Relaxed structures from a DFT study of the gas-phase abstraction AlH(CH3)2 + OH → Al(CH3)2 + H2O

They can include metastable forms and fragments. Learned potentials proposed many of the starting structures.

A free molecule (2 H and 1 O atoms, singlet), relaxed in ωB97X-D3(BJ):
3
pbc="F F F"
O -0.095 0.245 0.294
H 0.294 0.468 -0.56
H -0.2 -0.713 0.266

The reactants' complex (1 Al, 2 C, 8 H and 1 O atoms, doublet), relaxed in ωB97X-D3(BJ):
12
pbc="F F F"
Al -0.431 -0.698 0.289
C 1.595 0.125 -0.833
H 1.738 0.96 -0.141
H 1.138 0.318 -1.808
H 2.213 -0.767 -0.712
C -1.477 0.923 0.002
H -1.046 1.789 0.53
H -1.572 1.182 -1.066
H -2.501 0.784 0.393
H -0.531 -1.988 -0.648
O 0.248 -0.897 1.854
H 0.625 -1.731 2.14
